Relaxed structures: C2/c NdNbO4(010) on Fd-3m Si(110)

3 cells of NdNbO4(010) on 4 of Si(110), with [102] along [1-10]; the film is strained by +2.5% and −3.4% in the plane and +1.4% along its normal. The learned potential PET-MAD placed the film on the substrate, for up to three pairs of terminations. DFT then relaxed up to 6 Å on each side of the interface, with the rest of the substrate held and the rest of the film rigid, and the same atoms of each slab alone.

The interface (8 H, 24 Nb, 24 Nd, 96 O and 96 Si atoms), relaxed in r2SCAN+rVV10:
248
Lattice="-7.6806 0 0 -3.8403 -10.862 0 0 0 60.48" pbc="T T F"
H -7.673 -8.639 7.218
H -3.832 -8.639 7.218
H -9.589 -6.282 7.218
H -5.749 -6.282 7.218
H -7.673 -3.208 7.218
H -3.832 -3.208 7.218
H -5.749 -0.851 7.218
H -1.909 -0.851 7.218
Si -9.593 -10.842 8.433
Si -5.753 -10.842 8.433
Si -7.672 -9.507 8.434
Si -3.832 -9.507 8.434
Si -5.753 -5.411 8.433
Si -1.913 -5.411 8.433
Si -7.672 -4.076 8.434
Si -3.832 -4.076 8.434
Si -7.675 -8.139 10.334
Si -3.834 -8.139 10.334
Si -9.594 -6.785 10.332
Si -5.754 -6.785 10.332
Si -7.675 -2.708 10.334
Si -3.835 -2.708 10.334
Si -5.754 -1.354 10.332
Si -1.913 -1.354 10.332
Si -9.598 -10.858 12.248
Si -5.758 -10.858 12.248
Si -7.677 -9.503 12.246
Si -3.836 -9.503 12.246
Si -9.598 -5.427 12.248
Si -5.758 -5.427 12.248
Si -7.677 -4.072 12.246
Si -3.836 -4.072 12.246
Si -7.681 -8.146 14.161
Si -3.84 -8.146 14.161
Si -9.601 -6.789 14.161
Si -5.76 -6.789 14.161
Si -7.681 -2.716 14.161
Si -3.84 -2.716 14.161
Si -5.76 -1.358 14.161
Si -1.92 -1.358 14.161
Si -7.681 -9.504 16.081
Si -3.84 -9.504 16.081
Si -5.76 -5.431 16.081
Si -1.92 -5.431 16.081
Si -7.681 -4.073 16.081
Si -3.84 -4.073 16.081
Si -5.76 0 16.081
Si -1.92 0 16.081
Si -7.681 -8.146 18.001
Si -3.84 -8.146 18.001
Si -9.601 -6.789 18.001
Si -5.76 -6.789 18.001
Si -7.681 -2.716 18.001
Si -3.84 -2.716 18.001
Si -5.76 -1.358 18.001
Si -1.92 -1.358 18.001
Si -7.681 -9.504 19.921
Si -3.84 -9.504 19.921
Si -5.76 -5.431 19.921
Si -1.92 -5.431 19.921
Si -7.681 -4.073 19.921
Si -3.84 -4.073 19.921
Si -5.76 0 19.921
Si -1.92 0 19.921
Si -7.681 -8.146 21.841
Si -3.84 -8.146 21.841
Si -9.601 -6.789 21.841
Si -5.76 -6.789 21.841
Si -7.681 -2.716 21.841
Si -3.84 -2.716 21.841
Si -5.76 -1.358 21.841
Si -1.92 -1.358 21.841
Si -7.681 -9.504 23.762
Si -3.84 -9.504 23.762
Si -5.76 -5.431 23.762
Si -1.92 -5.431 23.762
Si -7.681 -4.073 23.762
Si -3.84 -4.073 23.762
Si -5.76 0 23.762
Si -1.92 0 23.762
Si -5.774 -6.843 25.65
Si -7.683 -2.654 25.63
Si -3.845 -2.646 25.637
Si -7.69 -8.186 25.707
Si -3.841 -8.202 25.745
Si -9.598 -6.827 25.656
Si -5.763 -1.306 25.716
Si -1.926 -1.298 25.752
Si -3.872 -4.153 27.4
Si -5.79 -5.422 27.485
Si -1.916 -5.374 27.474
Si -7.681 -4.038 27.489
Si -3.829 -9.562 27.734
Si -7.711 -9.464 27.721
Si -5.739 -0.049 27.732
Si -5.811 -10.848 27.781
Si -7.635 -2.459 29.154
Si -3.775 -7.926 29.41
Si -7.664 -7.771 29.394
Si -3.947 -2.966 29.351
Si -9.595 -6.47 29.491
Si -5.684 -6.535 29.504
Si -2.092 -1.576 29.552
Si -5.607 -1.359 29.706
O -3.818 -3.735 30.927
O -3.733 -8.41 31.079
O -7.68 -8.115 31.089
O -2.644 -1.224 31.162
O -0.164 -0.245 31.242
O -7.503 -4.613 31.335
Nb -7.555 -6.253 32.015
Nd -3.717 -6.08 32.016
Nd -7.59 -10.127 32.073
Nd -7.437 -2.462 32.146
Nb -3.782 -9.803 32.409
Nb -3.575 -2.538 32.458
O -5.928 -6.385 33.005
O -9.685 -10.066 33.094
O -9.172 -6.137 33.076
O -5.522 -9.679 33.197
O -1.863 -2.812 33.206
O -5.366 -2.432 33.231
O -3.469 -7.864 33.797
O -3.914 -4.47 33.79
O -7.823 -8.363 33.905
O -7.796 -0.801 33.949
O -3.411 -0.774 33.911
O -7.223 -4.068 34.032
Nb -9.454 -8.006 34.733
Nb -5.573 -4.286 34.82
Nd -5.664 -7.957 34.892
Nd -1.707 -4.414 34.933
Nb -1.752 -0.739 34.893
Nd -5.605 -0.738 34.978
O -9.756 -9.445 35.886
O -9.15 -6.558 35.869
O -5.852 -5.806 35.868
O -5.369 -10.108 35.963
O -5.305 -2.862 35.986
O -1.992 -2.236 35.96
O -7.285 -8.278 36.718
O -3.903 -7.675 36.719
O -3.444 -4.657 36.718
O -7.744 -4.055 36.719
O -7.285 -1.037 36.718
O -3.904 -0.434 36.719
Nb -7.515 -9.786 37.773
Nd -3.677 -9.787 37.783
Nd -7.518 -6.167 37.783
Nb -3.675 -6.165 37.773
Nb -7.515 -2.545 37.773
Nd -3.677 -2.546 37.783
O -5.977 -10.102 38.771
O -9.055 -9.457 38.763
O -9.817 -6.482 38.771
O -5.215 -5.836 38.763
O -5.977 -2.861 38.771
O -1.375 -2.216 38.763
O -4.057 -8.295 39.649
O -7.897 -4.674 39.649
O -4.057 -1.054 39.649
O -7.134 -7.645 39.655
O -3.293 -4.025 39.655
O -7.134 -0.404 39.655
Nd -9.434 -7.976 40.636
Nb -5.596 -7.978 40.646
Nd -5.594 -4.355 40.636
Nb -1.755 -4.357 40.646
Nb -5.596 -0.737 40.646
Nd -1.754 -0.734 40.636
O -9.207 -10.089 41.7
O -5.824 -9.487 41.702
O -5.367 -6.468 41.7
O -9.664 -5.866 41.702
O -1.526 -2.847 41.7
O -5.824 -2.246 41.702
O -3.444 -8.278 42.441
O -7.744 -7.675 42.442
O -7.285 -4.657 42.441
O -3.904 -4.055 42.442
O -3.444 -1.037 42.441
O -7.744 -0.434 42.442
Nd -7.518 -9.787 43.507
Nb -3.675 -9.786 43.496
Nb -7.515 -6.165 43.496
Nd -3.677 -6.167 43.507
Nd -7.518 -2.546 43.507
Nb -3.675 -2.545 43.496
O -9.817 -10.102 44.495
O -5.215 -9.457 44.486
O -5.977 -6.482 44.495
O -9.055 -5.836 44.486
O -2.136 -2.861 44.495
O -5.215 -2.216 44.486
O -7.897 -8.295 45.372
O -3.293 -7.645 45.378
O -4.057 -4.674 45.372
O -7.134 -4.025 45.378
O -7.897 -1.054 45.372
O -3.294 -0.404 45.378
Nb -9.436 -7.978 46.369
Nd -5.594 -7.976 46.359
Nb -5.596 -4.357 46.369
Nd -1.754 -4.355 46.359
Nd -5.594 -0.734 46.359
Nb -1.755 -0.737 46.369
O -5.367 -10.089 47.424
O -9.664 -9.487 47.425
O -9.207 -6.468 47.424
O -5.824 -5.866 47.425
O -5.367 -2.847 47.424
O -1.984 -2.246 47.425
O -7.245 -8.35 48.319
O -3.946 -7.606 48.321
O -3.405 -4.73 48.319
O -7.786 -3.985 48.321
O -7.245 -1.109 48.319
O -3.946 -0.365 48.321
Nd -3.678 -9.789 49.28
Nd -7.518 -6.168 49.28
Nd -3.678 -2.548 49.28
Nb -7.518 -9.787 49.458
Nb -3.678 -6.166 49.458
Nb -7.518 -2.545 49.458
O -5.851 -9.956 50.345
O -9.186 -9.634 50.345
O -9.691 -6.336 50.345
O -5.346 -6.013 50.345
O -5.851 -2.715 50.345
O -1.506 -2.393 50.345
O -3.867 -8.129 51.148
O -7.326 -7.845 51.135
O -7.707 -4.509 51.148
O -3.486 -4.224 51.135
O -3.867 -0.888 51.148
O -7.326 -0.604 51.135
Nb -5.599 -7.986 51.969
Nb -1.759 -4.365 51.969
Nb -5.599 -0.745 51.969
Nd -9.437 -7.984 52.222
Nd -5.596 -4.363 52.222
Nd -1.756 -0.743 52.222
O -9.355 -10.178 53.094
O -5.693 -9.415 53.094
O -5.515 -6.557 53.094
O -9.533 -5.795 53.094
O -1.675 -2.936 53.094
O -5.693 -2.174 53.094

The strained slab of C2/c NdNbO4(010) alone (24 Nb, 24 Nd and 96 O atoms), relaxed in r2SCAN+rVV10:
144
Lattice="-7.6806 0 0 -3.8403 -10.862 0 0 0 35.84" pbc="T T F"
O -3.622 -8.393 7.018
O -7.634 -7.681 7.018
O -7.462 -4.773 7.018
O -3.794 -4.06 7.018
O -3.622 -1.152 7.018
O -7.634 -0.44 7.018
Nd -7.541 -9.847 7.936
Nd -3.7 -6.227 7.936
Nd -7.541 -2.606 7.936
Nb -3.703 -9.848 8.107
Nb -7.543 -6.227 8.107
Nb -3.703 -2.607 8.107
O -9.639 -10.015 8.929
O -5.444 -9.683 8.94
O -5.799 -6.394 8.929
O -9.284 -6.062 8.94
O -1.958 -2.773 8.929
O -5.444 -2.442 8.94
O -7.803 -8.194 9.758
O -3.439 -7.877 9.757
O -3.962 -4.574 9.758
O -7.279 -4.256 9.757
O -7.803 -0.953 9.758
O -3.439 -0.636 9.757
Nb -9.46 -8.028 10.666
Nb -5.62 -4.408 10.666
Nb -1.78 -0.787 10.666
Nd -5.62 -8.03 10.768
Nd -1.78 -4.41 10.768
Nd -5.62 -0.789 10.768
O -5.352 -10.172 11.762
O -9.729 -9.507 11.758
O -9.192 -6.552 11.762
O -5.888 -5.887 11.758
O -5.352 -2.931 11.762
O -2.048 -2.266 11.758
O -7.309 -8.329 12.568
O -3.928 -7.727 12.569
O -3.468 -4.708 12.568
O -7.768 -4.106 12.569
O -7.309 -1.088 12.568
O -3.928 -0.485 12.569
Nb -7.54 -9.837 13.624
Nd -3.701 -9.838 13.634
Nd -7.542 -6.218 13.634
Nb -3.699 -6.217 13.624
Nb -7.54 -2.596 13.624
Nd -3.701 -2.597 13.634
O -6.001 -10.153 14.622
O -9.079 -9.508 14.614
O -9.841 -6.533 14.622
O -5.239 -5.888 14.614
O -6.001 -2.912 14.622
O -1.399 -2.267 14.614
O -4.081 -8.346 15.5
O -7.158 -7.696 15.505
O -7.921 -4.725 15.5
O -3.318 -4.076 15.505
O -4.081 -1.105 15.5
O -7.158 -0.455 15.505
Nd -9.459 -8.027 16.486
Nb -5.62 -8.029 16.497
Nd -5.618 -4.406 16.486
Nb -1.78 -4.409 16.497
Nb -5.62 -0.788 16.497
Nd -1.778 -0.785 16.486
O -9.231 -10.14 17.551
O -5.848 -9.538 17.553
O -5.391 -6.519 17.551
O -9.689 -5.917 17.553
O -1.551 -2.898 17.551
O -5.848 -2.297 17.553
O -3.468 -8.329 18.291
O -7.768 -7.727 18.292
O -7.309 -4.708 18.291
O -3.928 -4.106 18.292
O -3.468 -1.088 18.291
O -7.768 -0.485 18.292
Nb -3.699 -9.837 19.347
Nb -7.54 -6.217 19.347
Nb -3.699 -2.596 19.347
Nd -7.542 -9.838 19.357
Nd -3.701 -6.218 19.357
Nd -7.542 -2.597 19.357
O -9.841 -10.153 20.345
O -5.239 -9.508 20.337
O -6.001 -6.533 20.345
O -9.08 -5.888 20.337
O -2.16 -2.912 20.345
O -5.239 -2.267 20.337
O -7.921 -8.346 21.223
O -3.318 -7.696 21.228
O -4.081 -4.725 21.223
O -7.158 -4.076 21.228
O -7.921 -1.105 21.223
O -3.318 -0.455 21.228
Nb -9.46 -8.029 22.22
Nd -5.618 -8.027 22.209
Nb -5.62 -4.409 22.22
Nd -1.778 -4.406 22.209
Nd -5.618 -0.785 22.209
Nb -1.78 -0.788 22.22
O -5.391 -10.14 23.274
O -9.689 -9.538 23.276
O -9.231 -6.519 23.274
O -5.848 -5.917 23.276
O -5.391 -2.898 23.274
O -2.008 -2.297 23.276
O -7.27 -8.402 24.169
O -3.97 -7.657 24.171
O -3.429 -4.781 24.169
O -7.81 -4.036 24.171
O -7.27 -1.16 24.169
O -3.97 -0.416 24.171
Nd -3.702 -9.84 25.131
Nd -7.542 -6.22 25.131
Nd -3.702 -2.599 25.131
Nb -7.542 -9.838 25.309
Nb -3.702 -6.217 25.309
Nb -7.542 -2.596 25.309
O -5.875 -10.007 26.195
O -9.21 -9.685 26.195
O -9.716 -6.387 26.195
O -5.37 -6.064 26.195
O -5.875 -2.766 26.195
O -1.53 -2.444 26.195
O -3.891 -8.181 26.999
O -7.35 -7.896 26.985
O -7.731 -4.56 26.999
O -3.51 -4.275 26.985
O -3.891 -0.939 26.999
O -7.35 -0.655 26.985
Nb -5.623 -8.037 27.82
Nb -1.783 -4.416 27.82
Nb -5.623 -0.796 27.82
Nd -9.461 -8.035 28.073
Nd -5.621 -4.414 28.073
Nd -1.78 -0.794 28.073
O -9.38 -10.229 28.945
O -5.717 -9.467 28.945
O -5.539 -6.608 28.945
O -9.557 -5.846 28.945
O -1.699 -2.987 28.945
O -5.717 -2.225 28.945
